Relaxed point defects in CuInTe2 (I-42d)

Each is one defect in a periodic cell, named by the atoms that it adds and removes. Nearby atoms may have rearranged, and its site needn't be the most stable one. Unless it was free, the lattice is the bulk crystal's, which may come from another functional.

One Cu vacancy (Cu15In16Te32), relaxed in r2SCAN:
63
Lattice="-12.4649 0 0 0 -12.4649 0 18.6973 18.6973 12.4851" pbc="T T T"
In -9.381 -9.37 0.04
In -3.084 -3.094 0.04
Te -1.314 -1.5 1.504
Te 1.314 1.5 1.504
Te -7.58 -7.79 1.556
Te -1.344 -7.806 1.552
Te -4.885 -4.675 1.556
Te 1.344 -4.659 1.552
Te -7.59 -1.558 1.558
Te -4.874 1.558 1.558
In -3.107 -6.237 3.106
In 3.107 -6.227 3.106
Cu -6.239 -3.116 3.115
Cu -0.047 -3.081 3.085
In -3.095 -0.045 3.091
In 3.095 0.045 3.091
Cu -6.226 3.116 3.115
Cu 0.047 3.081 3.085
Te -1.557 -4.46 4.674
Te 4.67 -4.466 4.682
Te -4.679 -1.775 4.682
Te 1.557 -1.764 4.658
Te -1.557 1.764 4.658
Te 4.679 1.775 4.682
Te -4.67 4.466 4.682
Te 1.557 4.46 4.674
Cu 3.104 -3.11 6.233
In 0 0 6.225
In 6.232 0 6.239
Cu -3.104 3.11 6.233
Cu 3.122 3.127 6.245
In 0 6.232 6.239
Cu 9.343 9.337 6.245
In 6.232 6.232 6.253
Te 1.766 1.562 7.797
Te 8.007 1.553 7.797
Te 4.468 4.675 7.82
Te 10.693 4.676 7.805
Te 1.772 7.789 7.805
Te 7.997 7.79 7.82
Te 4.457 10.911 7.797
Te 10.699 10.903 7.797
In 6.277 3.138 9.387
In 12.47 3.125 9.372
Cu 9.313 6.186 9.393
Cu 3.152 6.279 9.393
In 6.188 9.327 9.387
In 12.46 9.34 9.372
Cu 3.116 12.471 9.363
Cu 9.348 12.458 9.363
Te 14.039 4.888 10.926
Te 10.891 7.577 10.926
Te 7.79 11.107 10.92
Te 14.022 11.118 10.923
Te 4.675 13.823 10.92
Te 10.907 13.812 10.923
Te 7.733 4.918 10.974
Te 4.731 7.547 10.974
In 15.603 9.317 12.439
In 9.327 15.613 12.439
Cu 12.465 6.232 12.483
Cu 6.232 12.465 12.48
Cu 12.465 12.465 12.482
